Relaxed structures from a DFT study of S at the coincidence interface of Cu(111) with C-terminated 3C-SiC(-1-1-1)

They can include metastable forms and reference structures, such as a clean host or a free molecule. Learned potentials proposed many of the starting structures, and made any amorphous part.

A periodic cell (C36Cu90SSi36), relaxed in r2SCAN with the first 31 atoms held:
163
Lattice="8.8487 2.1895 0 -6.3205 6.5684 0 0 0 24.6943" pbc="T T T"
C 0.001 0.001 20.831
C 5.888 1.471 20.833
C -2.095 2.19 20.832
C 0.859 2.926 20.833
C 3.794 3.65 20.831
C -1.263 5.11 20.837
C 1.683 5.849 20.832
C 4.634 6.554 20.833
C -3.376 7.291 20.832
Si -0.4 1.711 21.481
Si 2.542 2.426 21.503
Si 5.48 3.178 21.503
Si -2.523 3.886 21.495
Si 0.427 4.63 21.495
Si 3.36 5.346 21.503
Si -4.638 6.063 21.481
Si -1.692 6.813 21.495
Si 1.25 7.556 21.481
Cu 0.001 0.001 23.526
Cu -1.202 2.199 23.702
Cu 1.297 2.203 23.661
Cu 3.759 2.185 23.695
Cu 6.296 2.212 23.661
Cu 2.542 4.413 23.695
Cu 5.08 4.353 23.695
Cu -3.814 6.512 23.702
Cu 3.789 6.536 23.661
Cu 1.228 6.618 23.702
Cu -2.509 4.327 23.794
Cu 0.038 4.422 23.794
Cu -1.317 6.581 23.794
Cu 0.018 1.445 1.045
Cu -5.071 5.819 1.048
Cu 2.539 1.439 1.088
Cu 5.058 1.473 1.109
Cu -1.251 3.638 1.118
Cu 1.283 3.628 1.108
Cu 3.792 3.64 1.106
Cu 6.326 3.656 1.089
Cu -2.535 5.82 1.119
Cu -0.003 5.844 1.119
Cu 2.514 5.826 1.088
Cu 5.038 5.822 1.109
Cu 1.262 8.039 1.052
Cu 1.265 0.706 3.126
Cu 0.01 2.892 3.149
Cu 7.594 2.907 3.126
Cu 2.521 7.281 3.127
Cu -2.532 2.905 3.158
Cu 2.538 2.891 3.16
Cu 5.061 2.913 3.161
Cu -3.804 5.091 3.15
Cu -1.262 5.09 3.167
Cu 1.266 5.086 3.161
Cu 3.78 5.088 3.16
Cu -2.523 7.283 3.161
Cu 0.003 7.294 3.152
Cu -1.265 2.166 5.202
Cu 1.269 2.153 5.207
Cu 3.809 2.163 5.223
Cu 6.334 2.174 5.207
Cu 0.001 4.346 5.215
Cu 2.528 4.345 5.223
Cu -2.534 4.358 5.211
Cu 5.056 4.363 5.217
Cu -3.79 6.544 5.206
Cu -1.252 6.542 5.215
Cu 1.265 6.543 5.208
Cu 3.784 6.544 5.205
Cu 2.531 8.727 5.192
Cu -0.028 1.413 7.245
Cu 2.545 1.413 7.253
Cu 5.096 1.416 7.273
Cu -1.283 3.618 7.271
Cu 1.245 3.605 7.26
Cu 3.816 3.632 7.268
Cu 6.308 3.622 7.281
Cu -5.053 5.816 7.259
Cu -2.516 5.814 7.277
Cu 0.017 5.787 7.283
Cu 2.531 5.811 7.272
Cu 5.046 5.821 7.279
Cu 1.275 7.992 7.26
Cu 1.234 0.677 9.334
S 2.469 2.776 9.325
Cu -0.099 2.867 9.336
Cu 7.565 2.861 9.333
Cu -3.78 5.116 9.339
Cu -1.258 5.064 9.349
Cu 0.038 7.223 9.341
Cu 2.544 7.252 9.336
Cu -2.575 2.892 9.354
Cu 5.078 2.876 9.374
Cu 1.277 5.033 9.371
Cu 3.81 5.099 9.366
Cu -2.471 7.255 9.369
Cu 6.317 2.03 11.389
Cu -1.366 2.115 11.381
Cu 1.191 2.249 11.392
Cu -2.523 4.388 11.432
Cu -1.211 6.482 11.437
Cu 1.363 6.452 11.386
Cu -3.763 6.613 11.408
Cu 3.899 6.578 11.387
Cu 2.534 8.734 11.356
Cu -0.058 4.322 11.451
Cu 5.07 4.314 11.486
Cu 2.593 4.377 11.546
Cu 3.814 2.133 11.57
C 3.799 3.661 13.249
C -1.258 5.121 13.233
C 0.005 0.01 13.334
C 2.965 0.762 13.284
C -2.119 2.201 13.282
C 0.834 2.937 13.28
C -4.193 4.404 13.286
C 1.702 5.837 13.301
C -0.412 8.024 13.299
Si -0.427 1.708 13.88
Si 2.521 2.453 13.886
Si 5.487 3.162 13.883
Si -2.518 3.902 13.895
Si 0.427 4.64 13.895
Si 3.391 5.374 13.886
Si -4.63 6.103 13.883
Si -1.679 6.82 13.897
Si 1.278 7.547 13.886
C -0.422 1.715 15.792
C 2.531 2.447 15.787
C 5.478 3.169 15.788
C -2.519 3.904 15.793
C 0.421 4.63 15.794
C 3.382 5.359 15.789
C -4.623 6.095 15.793
C -1.68 6.815 15.795
C 1.269 7.544 15.798
Si 1.265 1.226 16.411
Si 4.215 1.953 16.414
Si 7.168 2.681 16.412
Si -0.838 3.413 16.422
Si 2.112 4.148 16.414
Si 5.065 4.872 16.415
Si -2.945 5.602 16.422
Si 0.005 6.334 16.423
Si 2.958 7.065 16.412
C 1.267 1.223 18.308
C 4.212 1.95 18.309
C 7.166 2.681 18.309
C -0.835 3.412 18.315
C 2.111 4.146 18.309
C 5.064 4.867 18.311
C -2.947 5.596 18.315
C 0 6.332 18.316
C 2.954 7.06 18.309
Si 0.003 0.005 18.929
Si 2.949 0.729 18.937
Si 5.898 1.469 18.938
Si -2.097 2.194 18.938
Si 0.852 2.925 18.938
Si 3.796 3.654 18.937
Si -4.212 4.378 18.938
Si -1.261 5.113 18.946
Si 1.686 5.848 18.938

A periodic cell (C36Cu90SSi36), relaxed in r2SCAN with the first 31 atoms held:
163
Lattice="8.8487 2.1895 0 -6.3205 6.5684 0 0 0 24.6943" pbc="T T T"
C 0.001 0.001 20.831
C 5.888 1.471 20.833
C -2.095 2.19 20.832
C 0.859 2.926 20.833
C 3.794 3.65 20.831
C -1.263 5.11 20.837
C 1.683 5.849 20.832
C 4.634 6.554 20.833
C -3.376 7.291 20.832
Si -0.4 1.711 21.481
Si 2.542 2.426 21.503
Si 5.48 3.178 21.503
Si -2.523 3.886 21.495
Si 0.427 4.63 21.495
Si 3.36 5.346 21.503
Si -4.638 6.063 21.481
Si -1.692 6.813 21.495
Si 1.25 7.556 21.481
Cu 0.001 0.001 23.526
Cu -1.202 2.199 23.702
Cu 1.297 2.203 23.661
Cu 3.759 2.185 23.695
Cu 6.296 2.212 23.661
Cu 2.542 4.413 23.695
Cu 5.08 4.353 23.695
Cu -3.814 6.512 23.702
Cu 3.789 6.536 23.661
Cu 1.228 6.618 23.702
Cu -2.509 4.327 23.794
Cu 0.038 4.422 23.794
Cu -1.317 6.581 23.794
Cu 0.04 1.445 1.047
Cu -5.048 5.821 1.049
Cu 1.285 8.041 1.048
Cu 2.563 1.44 1.086
Cu 5.082 1.475 1.109
Cu -1.227 3.64 1.118
Cu 1.306 3.631 1.105
Cu 3.817 3.642 1.106
Cu 6.349 3.659 1.088
Cu -2.512 5.822 1.12
Cu 0.02 5.847 1.117
Cu 2.537 5.829 1.088
Cu 5.061 5.824 1.109
Cu 1.313 0.709 3.126
Cu 0.055 2.893 3.147
Cu 7.634 2.908 3.127
Cu 2.57 7.287 3.126
Cu -2.485 2.909 3.159
Cu 2.586 2.895 3.158
Cu 5.108 2.917 3.162
Cu -3.757 5.093 3.153
Cu -1.216 5.095 3.167
Cu 1.309 5.09 3.156
Cu 3.827 5.09 3.159
Cu -2.475 7.286 3.161
Cu 0.05 7.297 3.15
Cu -1.196 2.168 5.207
Cu 1.338 2.161 5.2
Cu 3.875 2.171 5.222
Cu 6.398 2.178 5.211
Cu 0.074 4.344 5.211
Cu -2.461 4.361 5.211
Cu 2.594 4.35 5.217
Cu 5.122 4.368 5.22
Cu -6.247 6.547 5.189
Cu -3.718 6.548 5.206
Cu -1.18 6.548 5.215
Cu 1.341 6.549 5.203
Cu 3.853 6.545 5.205
Cu -4.975 5.813 7.25
Cu 0.081 1.429 7.255
Cu 2.608 1.435 7.253
Cu 5.174 1.442 7.26
Cu -1.177 3.62 7.279
Cu 1.363 3.596 7.282
Cu 3.884 3.636 7.284
Cu 6.402 3.633 7.282
Cu -2.424 5.807 7.254
Cu 0.128 5.782 7.262
Cu 2.624 5.805 7.268
Cu 5.145 5.83 7.276
Cu 1.36 8 7.258
Cu 1.31 0.706 9.317
Cu 0.089 2.865 9.338
Cu 7.665 2.878 9.333
Cu 1.408 5.022 9.35
Cu -3.683 5.099 9.331
Cu 2.669 7.252 9.332
Cu -2.441 2.908 9.357
Cu 2.637 2.865 9.372
Cu 5.175 2.904 9.381
Cu -1.112 5.043 9.362
Cu 3.915 5.073 9.354
S -2.227 7.241 9.368
Cu 0.204 7.226 9.353
Cu -6.205 6.524 11.348
Cu -1.234 2.124 11.391
Cu 6.465 2.057 11.42
Cu 1.296 2.192 11.404
Cu 0.125 4.287 11.442
Cu 2.729 4.327 11.45
Cu -2.364 4.398 11.448
Cu 1.5 6.423 11.38
Cu 4.04 6.591 11.379
Cu -3.635 6.677 11.355
Cu 5.213 4.338 11.479
Cu -1.025 6.472 11.51
Cu 3.922 2.188 11.591
C 2.932 0.759 13.281
C 5.874 1.454 13.284
C 8.822 2.202 13.326
C 0.804 2.941 13.273
C 3.773 3.66 13.262
C -4.22 4.398 13.305
C 6.705 4.392 13.268
C -1.281 5.123 13.251
C 1.677 5.837 13.303
Si -0.45 1.712 13.881
Si 2.492 2.455 13.884
Si 5.459 3.165 13.883
Si -2.546 3.901 13.899
Si 0.406 4.638 13.902
Si 3.364 5.369 13.885
Si -4.656 6.101 13.874
Si -1.717 6.822 13.901
Si 1.252 7.545 13.884
C -0.441 1.716 15.791
C 2.51 2.445 15.787
C 5.462 3.168 15.786
C -2.535 3.903 15.797
C 0.405 4.631 15.798
C 3.363 5.357 15.791
C -4.644 6.094 15.79
C -1.7 6.816 15.796
C 1.248 7.545 15.795
Si 1.247 1.225 16.41
Si 4.197 1.954 16.413
Si 7.151 2.681 16.412
Si -0.853 3.413 16.424
Si 2.095 4.147 16.417
Si 5.047 4.872 16.415
Si -2.965 5.603 16.421
Si -0.013 6.334 16.423
Si 2.94 7.064 16.41
C 1.256 1.222 18.308
C 4.202 1.95 18.309
C 7.156 2.681 18.309
C -0.845 3.412 18.317
C 2.101 4.145 18.312
C 5.054 4.867 18.311
C -2.958 5.596 18.315
C -0.011 6.333 18.316
C 2.943 7.06 18.308
Si 2.94 0.729 18.937
Si 5.889 1.469 18.937
Si -2.106 2.194 18.938
Si 8.842 2.194 18.928
Si 0.843 2.925 18.938
Si 3.787 3.654 18.937
Si -1.27 5.113 18.946
Si 1.676 5.849 18.938
Si 4.627 6.567 18.938

A periodic cell (C36Cu91SSi36), relaxed in r2SCAN with the first 31 atoms held:
164
Lattice="8.8487 2.1895 0 -6.3205 6.5684 0 0 0 24.6943" pbc="T T T"
C 0.001 0.001 20.831
C 5.888 1.471 20.833
C -2.095 2.19 20.832
C 0.859 2.926 20.833
C 3.794 3.65 20.831
C -1.263 5.11 20.837
C 1.683 5.849 20.832
C 4.634 6.554 20.833
C -3.376 7.291 20.832
Si -0.4 1.711 21.481
Si 2.542 2.426 21.503
Si 5.48 3.178 21.503
Si -2.523 3.886 21.495
Si 0.427 4.63 21.495
Si 3.36 5.346 21.503
Si -4.638 6.063 21.481
Si -1.692 6.813 21.495
Si 1.25 7.556 21.481
Cu 0.001 0.001 23.526
Cu -1.202 2.199 23.702
Cu 1.297 2.203 23.661
Cu 3.759 2.185 23.695
Cu 6.296 2.212 23.661
Cu 2.542 4.413 23.695
Cu 5.08 4.353 23.695
Cu -3.814 6.512 23.702
Cu 3.789 6.536 23.661
Cu 1.228 6.618 23.702
Cu -2.509 4.327 23.794
Cu 0.038 4.422 23.794
Cu -1.317 6.581 23.794
Cu 0.028 1.447 1.024
Cu -5.063 5.82 1.024
Cu 1.273 8.043 1.031
Cu 2.551 1.439 1.062
Cu 5.073 1.477 1.092
Cu -1.236 3.645 1.093
Cu 1.295 3.63 1.082
Cu 3.808 3.64 1.076
Cu 6.34 3.66 1.067
Cu -2.526 5.824 1.094
Cu 2.524 5.83 1.062
Cu 5.049 5.823 1.08
Cu 0.01 5.852 1.101
Cu 1.286 0.706 3.077
Cu -2.501 2.919 3.108
Cu 0.032 2.899 3.102
Cu 2.568 2.892 3.107
Cu 5.095 2.92 3.125
Cu 7.613 2.912 3.095
Cu -3.781 5.092 3.101
Cu -1.239 5.107 3.125
Cu 1.291 5.093 3.114
Cu 3.809 5.086 3.103
Cu -2.496 7.287 3.118
Cu 0.031 7.303 3.127
Cu 2.544 7.285 3.089
Cu -1.233 2.176 5.143
Cu 1.301 2.16 5.12
Cu 2.569 4.346 5.139
Cu 0.028 4.364 5.139
Cu 5.115 4.379 5.141
Cu -6.29 6.54 5.134
Cu -3.763 6.544 5.127
Cu 3.825 6.525 5.125
Cu 3.85 2.166 5.154
Cu 6.364 2.177 5.188
Cu -2.496 4.377 5.152
Cu 1.305 6.546 5.16
Cu -1.224 6.564 5.175
Cu 0.022 1.433 7.146
Cu 2.581 1.428 7.146
Cu 1.288 3.629 7.139
Cu 3.913 3.652 7.135
Cu -5.014 5.75 7.128
Cu -1.227 3.637 7.19
Cu 6.374 3.627 7.237
Cu -2.501 5.847 7.206
Cu 0.05 5.824 7.201
Cu 2.594 5.787 7.194
Cu 5.126 5.831 7.214
Cu 1.323 7.987 7.23
Cu 5.112 1.44 7.277
Cu 1.257 0.584 9.04
Cu 2.667 2.99 9.009
Cu 0.06 2.87 9.192
Cu -1.25 5.123 9.192
Cu 1.361 5.081 9.212
Cu -2.461 2.897 9.276
Cu 7.636 2.861 9.275
Cu -3.723 5.101 9.305
Cu 3.898 5.093 9.27
Cu 0.089 7.223 9.32
Cu 2.608 7.237 9.292
Cu -2.498 7.309 9.347
Cu 5.136 2.878 9.365
Cu 2.132 1.705 10.811
Cu -0.019 4.71 11.186
Cu -1.32 2.078 11.349
Cu 2.714 4.209 11.303
Cu -2.346 4.307 11.348
Cu -6.12 6.559 11.322
Cu 6.558 2.028 11.383
Cu 5.185 4.337 11.408
Cu 1.565 6.457 11.371
Cu 4.004 6.475 11.35
Cu -1.169 6.634 11.401
Cu -3.562 6.288 11.579
Cu 4.166 2.184 11.749
S 0.727 2.847 11.793
C -1.255 5.12 13.236
C 2.954 0.745 13.339
C 5.875 1.473 13.291
C -2.115 2.202 13.291
C 8.832 2.202 13.329
C 3.77 3.655 13.278
C -4.21 4.407 13.292
C 1.676 5.842 13.301
C 0.823 2.907 13.532
Si 5.473 3.179 13.905
Si -2.529 3.907 13.887
Si 3.364 5.371 13.869
Si -4.662 6.095 13.914
Si -1.682 6.809 13.918
Si 1.254 7.549 13.881
Si -0.483 1.658 13.994
Si 2.559 2.426 13.982
Si 0.405 4.682 13.957
C 2.53 2.436 15.848
C 5.47 3.169 15.806
C -2.527 3.904 15.794
C 0.412 4.638 15.834
C 3.37 5.358 15.786
C -4.64 6.091 15.815
C -1.684 6.813 15.814
C 1.25 7.546 15.802
C -0.442 1.7 15.859
Si 4.218 1.947 16.446
Si 7.147 2.669 16.449
Si -0.853 3.416 16.447
Si 2.108 4.152 16.437
Si 5.053 4.876 16.42
Si -2.954 5.6 16.432
Si 2.94 7.059 16.419
Si 1.256 1.215 16.45
Si -0.004 6.339 16.45
C 1.261 1.219 18.331
C 4.211 1.947 18.329
C 7.155 2.675 18.331
C -0.843 3.413 18.329
C 2.107 4.146 18.323
C 5.058 4.868 18.314
C -2.953 5.595 18.321
C -0.006 6.334 18.333
C 2.946 7.058 18.314
Si -2.105 2.194 18.946
Si 8.845 2.19 18.94
Si 0.846 2.925 18.948
Si 3.793 3.654 18.945
Si 1.681 5.848 18.947
Si 4.63 6.567 18.942
Si -3.374 7.295 18.948
Si 5.893 1.466 18.956
Si -1.267 5.113 18.954

A slab (C36Cu91SSi36, net moment 6.9 μB), relaxed in r2SCAN with the first 31 atoms held:
164
Lattice="8.8487 2.1895 0 -6.3205 6.5684 0 0 0 35.66" pbc="T T F"
C 0.001 0 13.914
C 5.888 1.47 13.917
C -2.095 2.189 13.915
C 0.859 2.925 13.917
C 3.794 3.649 13.915
C -1.263 5.109 13.92
C 1.683 5.848 13.915
C 4.634 6.553 13.917
C -3.376 7.29 13.915
Si -0.4 1.71 14.564
Si 2.542 2.425 14.586
Si 5.479 3.177 14.586
Si -2.523 3.885 14.578
Si 0.427 4.629 14.578
Si 3.36 5.345 14.586
Si -4.638 6.062 14.564
Si -1.692 6.812 14.578
Si 1.25 7.555 14.564
Cu 0.001 0 16.609
Cu 1.297 2.202 16.744
Cu 6.296 2.211 16.744
Cu 3.789 6.535 16.744
Cu -1.202 2.198 16.786
Cu 3.759 2.184 16.779
Cu 2.542 4.412 16.779
Cu 5.08 4.352 16.779
Cu -3.814 6.511 16.786
Cu 1.227 6.617 16.786
Cu -2.509 4.326 16.877
Cu 0.038 4.421 16.877
Cu -1.317 6.58 16.877
S 4.171 5.122 4.978
C 2.938 0.735 6.436
C 3.844 3.816 6.35
C 4.591 6.402 6.35
C 5.872 1.483 6.512
C -2.074 2.181 6.508
C 0.845 2.939 6.461
C -1.299 5.105 6.513
C 2.521 8.742 6.461
C 1.665 5.846 6.584
Si 2.559 2.495 6.808
Si -4.641 6.015 6.808
Si -0.392 1.696 6.923
Si -1.703 6.818 6.932
Si 5.482 3.197 6.96
Si -2.542 3.862 6.96
Si 0.394 4.624 6.954
Si 1.241 7.557 6.953
Si 3.31 5.371 7.181
C 2.552 2.457 8.797
C -4.626 6.051 8.796
C -0.409 1.701 8.866
C 5.477 3.173 8.882
C -2.533 3.884 8.882
C 0.413 4.619 8.894
C -1.69 6.814 8.874
C 1.26 7.552 8.893
C 3.361 5.357 8.999
Si 1.291 1.21 9.429
Si 4.214 1.953 9.481
Si 7.165 2.686 9.498
Si -0.844 3.399 9.501
Si 2.093 4.124 9.524
Si 5.063 4.864 9.539
Si -2.952 5.589 9.482
Si -0.005 6.329 9.501
Si 2.946 7.076 9.522
C 1.276 1.214 11.352
C 4.209 1.948 11.382
C 7.166 2.682 11.392
C -0.838 3.402 11.394
C 2.103 4.129 11.406
C 5.064 4.862 11.416
C -2.953 5.591 11.382
C -0.004 6.33 11.394
C 2.951 7.069 11.405
Si 0.005 0.01 12.014
Si 5.896 1.467 12.021
Si -2.098 2.19 12.032
Si 0.848 2.91 12.021
Si 3.792 3.646 12.029
Si -1.265 5.108 12.026
Si 1.682 5.844 12.024
Si 4.635 6.567 12.029
Si -3.371 7.293 12.015
Cu 0.017 1.45 18.832
Cu -5.071 5.826 18.832
Cu 1.262 8.045 18.833
Cu 2.539 1.445 18.871
Cu 5.059 1.478 18.889
Cu -1.25 3.644 18.9
Cu 1.282 3.635 18.889
Cu 3.793 3.647 18.887
Cu 6.326 3.662 18.87
Cu -2.536 5.825 18.9
Cu -0.004 5.849 18.901
Cu 2.513 5.835 18.87
Cu 5.038 5.828 18.889
Cu 1.262 0.718 20.916
Cu -2.533 2.917 20.944
Cu 0.007 2.905 20.937
Cu 2.534 2.905 20.945
Cu 5.059 2.924 20.945
Cu 7.588 2.918 20.918
Cu -3.807 5.101 20.937
Cu 1.262 5.1 20.946
Cu 3.78 5.101 20.944
Cu -2.527 7.293 20.945
Cu 0.002 7.304 20.94
Cu 2.521 7.297 20.918
Cu -1.266 5.103 20.953
Cu -1.269 2.178 22.996
Cu 1.261 2.173 22.998
Cu 3.792 2.178 23.005
Cu 6.32 2.184 22.998
Cu -2.539 4.371 23.002
Cu -0.006 4.365 23.001
Cu 2.519 4.363 23.005
Cu 5.048 4.372 23.005
Cu -3.801 6.557 22.996
Cu -1.267 6.561 23.002
Cu 1.259 6.559 22.997
Cu 3.779 6.558 22.997
Cu 2.522 8.747 22.992
Cu -0.009 1.447 25.063
Cu 2.521 1.448 25.065
Cu 5.051 1.449 25.066
Cu -1.275 3.637 25.064
Cu 1.253 3.634 25.065
Cu 3.783 3.638 25.066
Cu 6.311 3.639 25.064
Cu -5.066 5.827 25.063
Cu -2.537 5.829 25.065
Cu -0.008 5.826 25.065
Cu 2.517 5.826 25.064
Cu 5.045 5.83 25.064
Cu 1.256 8.017 25.063
Cu 1.253 0.711 27.12
Cu -2.543 2.901 27.121
Cu -0.015 2.899 27.122
Cu 2.515 2.901 27.122
Cu 5.044 2.901 27.121
Cu 7.572 2.901 27.12
Cu -3.804 5.092 27.122
Cu -1.276 5.089 27.122
Cu 1.251 5.088 27.122
Cu 3.78 5.091 27.121
Cu -2.538 7.281 27.122
Cu -0.011 7.279 27.122
Cu 2.516 7.28 27.12
Cu -1.279 2.169 29.163
Cu 1.25 2.169 29.163
Cu 3.779 2.169 29.163
Cu 6.307 2.168 29.163
Cu -2.541 4.359 29.164
Cu -0.013 4.358 29.165
Cu 2.515 4.359 29.164
Cu 5.043 4.358 29.163
Cu -3.804 6.549 29.163
Cu -1.276 6.547 29.165
Cu 1.252 6.547 29.164
Cu 3.78 6.549 29.163
Cu 2.515 8.738 29.162

A slab (C36Cu91SSi36, net moment 8.8 μB), relaxed in r2SCAN with the first 31 atoms held:
164
Lattice="8.8487 2.1895 0 -6.3205 6.5684 0 0 0 35.66" pbc="T T F"
C 0.001 0 13.914
C 5.888 1.47 13.917
C -2.095 2.189 13.915
C 0.859 2.925 13.917
C 3.794 3.649 13.915
C -1.263 5.109 13.92
C 1.683 5.848 13.915
C 4.634 6.553 13.917
C -3.376 7.29 13.915
Si -0.4 1.71 14.564
Si 2.542 2.425 14.586
Si 5.479 3.177 14.586
Si -2.523 3.885 14.578
Si 0.427 4.629 14.578
Si 3.36 5.345 14.586
Si -4.638 6.062 14.564
Si -1.692 6.812 14.578
Si 1.25 7.555 14.564
Cu 0.001 0 16.609
Cu 1.297 2.202 16.744
Cu 6.296 2.211 16.744
Cu 3.789 6.535 16.744
Cu -1.202 2.198 16.786
Cu 3.759 2.184 16.779
Cu 2.542 4.412 16.779
Cu 5.08 4.352 16.779
Cu -3.814 6.511 16.786
Cu 1.227 6.617 16.786
Cu -2.509 4.326 16.877
Cu 0.038 4.421 16.877
Cu -1.317 6.58 16.877
C 0.002 0 6.499
C 2.951 0.73 6.5
C 5.9 1.459 6.5
C -2.106 2.189 6.5
C 0.844 2.92 6.5
C 3.794 3.649 6.499
C -4.212 4.379 6.5
C -1.263 5.109 6.5
C 1.687 5.839 6.5
Si -0.42 1.703 6.935
Si 2.529 2.433 6.936
Si 5.479 3.162 6.936
Si -2.526 3.892 6.936
Si 0.423 4.623 6.936
Si 3.373 5.352 6.936
Si -4.633 6.082 6.935
Si -1.684 6.812 6.936
Si 1.266 7.541 6.935
C -0.42 1.703 8.879
C 2.529 2.434 8.88
C 5.479 3.162 8.88
C -2.526 3.892 8.88
C 0.423 4.624 8.881
C 3.374 5.352 8.88
C -4.633 6.082 8.88
C -1.685 6.811 8.881
C 1.265 7.542 8.879
Si 1.266 1.216 9.494
Si 4.213 1.946 9.496
Si 7.165 2.676 9.495
Si -0.839 3.407 9.497
Si 2.109 4.137 9.496
Si 5.059 4.864 9.496
Si -2.948 5.594 9.497
Si 0 6.327 9.497
Si 2.951 7.055 9.495
C 1.266 1.216 11.39
C 4.211 1.945 11.393
C 7.165 2.676 11.39
C -0.837 3.407 11.393
C 2.11 4.139 11.392
C 5.061 4.863 11.392
C -2.949 5.591 11.393
C -0.001 6.329 11.393
C 2.951 7.055 11.391
Si 0.002 0 12.016
Si 5.897 1.465 12.023
Si -2.099 2.19 12.022
Si 0.85 2.92 12.023
Si 3.794 3.649 12.023
Si -1.262 5.109 12.028
Si 1.683 5.843 12.023
Si 4.634 6.563 12.023
Si -3.372 7.293 12.022
Cu 0.015 1.448 18.83
Cu -5.073 5.825 18.831
Cu 1.26 8.043 18.838
Cu 2.537 1.443 18.87
Cu 5.056 1.477 18.888
Cu -1.251 3.642 18.9
Cu 1.28 3.633 18.89
Cu 3.79 3.646 18.888
Cu 6.324 3.659 18.87
Cu -2.537 5.825 18.9
Cu -0.005 5.849 18.9
Cu 2.512 5.834 18.869
Cu 5.036 5.826 18.889
Cu 1.257 0.716 20.915
Cu -2.536 2.914 20.943
Cu 0.005 2.901 20.939
Cu 2.53 2.902 20.943
Cu 5.055 2.92 20.945
Cu 7.585 2.916 20.919
Cu -3.811 5.099 20.934
Cu 1.259 5.097 20.944
Cu 3.775 5.098 20.946
Cu -2.531 7.291 20.946
Cu -0.004 7.3 20.94
Cu 2.518 7.293 20.918
Cu -1.269 5.1 20.951
Cu -1.273 2.178 22.998
Cu 1.259 2.17 23.001
Cu 3.786 2.178 23.008
Cu 6.315 2.181 22.996
Cu -2.544 4.368 22.999
Cu -0.011 4.363 22.997
Cu 2.514 4.357 23.006
Cu 5.044 4.369 23.002
Cu -3.806 6.554 22.994
Cu -1.274 6.557 23.004
Cu 1.254 6.557 22.995
Cu 3.777 6.553 23
Cu 2.517 8.743 22.991
Cu -0.014 1.439 25.059
Cu 2.514 1.437 25.069
Cu 5.047 1.446 25.063
Cu -1.28 3.634 25.067
Cu 1.242 3.633 25.069
Cu 3.782 3.635 25.07
Cu 6.309 3.633 25.062
Cu -5.073 5.82 25.06
Cu -2.546 5.823 25.066
Cu -0.015 5.823 25.061
Cu 2.509 5.822 25.059
Cu 5.042 5.823 25.066
Cu 1.251 8.011 25.062
Cu 1.235 0.695 27.137
Cu -2.548 2.891 27.12
Cu -0.024 2.879 27.114
Cu 2.508 2.895 27.097
Cu 5.051 2.892 27.137
Cu 7.565 2.886 27.132
Cu -3.815 5.089 27.12
Cu -1.278 5.089 27.119
Cu 1.241 5.099 27.135
Cu 3.762 5.096 27.114
Cu -2.531 7.281 27.115
Cu -0.008 7.279 27.134
Cu 2.502 7.281 27.131
Cu 1.258 2.178 29.146
Cu 3.75 2.17 29.146
Cu -0.031 4.322 29.149
Cu 2.513 4.331 29.147
Cu 5.015 4.378 29.149
Cu 0.051 0.014 29.231
Cu -1.291 2.183 29.158
Cu 6.226 2.208 29.228
Cu -2.548 4.354 29.163
Cu -3.782 6.549 29.15
Cu -1.297 6.528 29.158
Cu 1.244 6.455 29.227
Cu 3.793 6.54 29.157
S 1.236 7.993 30.805
